Relaxed point defects in Ti5Si4 (Pnma)

Each is one defect in a periodic cell, named by the atoms that it adds and removes. Nearby atoms may have rearranged, and its site needn't be the most stable one. Unless it was free, the lattice is the bulk crystal's, which may come from another functional.

Ni in place of one Ti atom (NiSi32Ti39), relaxed in r2SCAN:
72
Lattice="-6.4884 0 6.6197 0 0 13.2394 0 12.6384 0" pbc="T T T"
Ti -0.97 1.627 1.158
Ti -0.97 4.692 1.158
Ti -0.014 7.527 2.144
Ti -0.014 11.431 2.144
Si -1.944 9.479 2.361
Si -2.102 0.479 3.071
Si -2.102 5.84 3.071
Ti -2.194 3.16 3.288
Si -0.255 9.479 4.023
Ti -2.212 7.912 4.45
Ti -2.212 11.046 4.45
Ti -3.22 1.163 5.424
Ti -3.22 5.156 5.424
Si -1.324 3.16 5.676
Si -3.504 9.479 5.905
Si -1.135 6.802 6.397
Si -1.135 12.155 6.397
Ni -5.378 3.16 6.479
Ti -1.067 9.479 6.594
Si -5.344 0.473 6.848
Si -5.344 5.846 6.848
Si -3.083 3.16 7.269
Si -5.189 9.479 7.561
Ti -1.072 1.604 7.754
Ti -1.072 4.715 7.754
Ti -3.269 7.525 7.785
Ti -3.269 11.433 7.785
Ti -4.317 1.616 8.776
Ti -4.317 4.703 8.776
Ti -0.021 7.531 8.76
Ti -0.021 11.427 8.76
Si -1.947 9.479 8.99
Si -6.254 3.16 9.343
Si -2.129 0.485 9.695
Si -2.129 5.834 9.695
Ti -2.185 3.16 9.911
Ti -4.311 9.479 9.956
Si -4.381 6.787 10.159
Si -4.381 12.17 10.159
Si -0.261 9.479 10.642
Si -4.524 3.16 10.909
Ti -6.485 1.196 11.125
Ti -6.485 5.123 11.125
Ti -2.204 7.897 11.08
Ti -2.204 11.061 11.08
Ti -3.199 1.22 12.089
Ti -3.199 5.099 12.089
Ti -5.451 7.904 12.101
Ti -5.451 11.053 12.101
Si -1.207 3.16 12.306
Si -3.499 9.479 12.523
Si -1.125 6.781 13.021
Si -1.125 12.177 13.021
Ti -1.064 9.479 13.209
Ti -5.423 3.16 13.285
Si -5.357 0.489 13.48
Si -5.357 5.83 13.48
Si -2.954 3.16 13.947
Si -5.19 9.479 14.179
Ti -3.257 7.527 14.404
Ti -3.257 11.431 14.404
Ti -4.274 1.609 15.425
Ti -4.274 4.71 15.425
Si -6.246 3.16 15.855
Ti -4.313 9.479 16.571
Si -4.375 6.809 16.758
Si -4.375 12.148 16.758
Si -4.569 3.16 17.539
Ti -6.48 1.154 17.689
Ti -6.48 5.165 17.689
Ti -5.453 7.904 18.71
Ti -5.453 11.053 18.71

Ni in place of one Si atom (NiSi31Ti40), relaxed in r2SCAN:
72
Lattice="-6.4884 0 6.6197 0 0 13.2394 0 12.6384 0" pbc="T T T"
Ti -1.019 1.58 1.118
Ti -1.033 4.722 1.142
Ti -0.01 7.533 2.148
Ti -0.031 11.396 2.157
Si -1.95 9.473 2.376
Si -2.116 0.481 3.074
Si -2.104 5.839 3.085
Ti -2.173 3.157 3.273
Si -0.256 9.474 4.031
Ti -2.215 7.915 4.46
Ti -2.209 11.049 4.46
Ti -3.227 5.12 5.442
Ti -3.26 1.209 5.45
Ti -5.424 11.136 5.564
Si -1.299 3.16 5.663
Si -3.503 9.488 5.919
Si -1.13 6.801 6.397
Si -1.124 12.151 6.4
Ti -5.427 3.173 6.612
Ti -1.064 9.475 6.606
Si -5.354 5.838 6.839
Ni -5.461 0.491 6.869
Si -2.994 3.167 7.309
Si -5.184 9.477 7.58
Ti -1.041 1.593 7.754
Ti -1.039 4.723 7.757
Ti -3.248 7.537 7.799
Ti -3.216 11.389 7.824
Ti -4.286 1.536 8.686
Ti -4.278 4.723 8.783
Ti -0.01 7.528 8.769
Ti -0.004 11.433 8.776
Si -1.922 9.471 9.008
Si -6.218 3.138 9.186
Si -2.113 0.473 9.691
Si -2.111 5.835 9.706
Ti -2.181 3.151 9.887
Ti -4.302 9.475 9.964
Si -4.384 12.149 10.144
Si -4.369 6.8 10.157
Si -0.243 9.515 10.675
Si -4.548 3.139 10.846
Ti -6.485 1.206 11.097
Ti -6.462 5.097 11.09
Ti -2.196 7.912 11.082
Ti -2.219 11.051 11.086
Ti -3.246 1.214 12.052
Ti -3.234 5.104 12.064
Ti -5.451 7.911 12.103
Ti -5.447 11.046 12.097
Si -1.306 3.166 12.283
Si -3.498 9.475 12.538
Si -1.128 6.801 13.024
Si -1.135 12.152 13.026
Ti -5.42 3.159 13.246
Ti -1.065 9.47 13.231
Si -5.355 0.481 13.463
Si -5.357 5.833 13.459
Si -2.988 3.16 13.944
Si -5.188 9.481 14.192
Ti -3.26 7.53 14.413
Ti -3.255 11.431 14.419
Ti -4.281 1.594 15.404
Ti -4.273 4.73 15.401
Si -6.232 3.166 15.826
Ti -4.31 9.484 16.585
Si -4.378 6.804 16.78
Si -4.377 12.157 16.787
Si -4.542 3.169 17.48
Ti -6.486 1.236 17.693
Ti -6.474 5.117 17.71
Ti -5.453 7.927 18.725
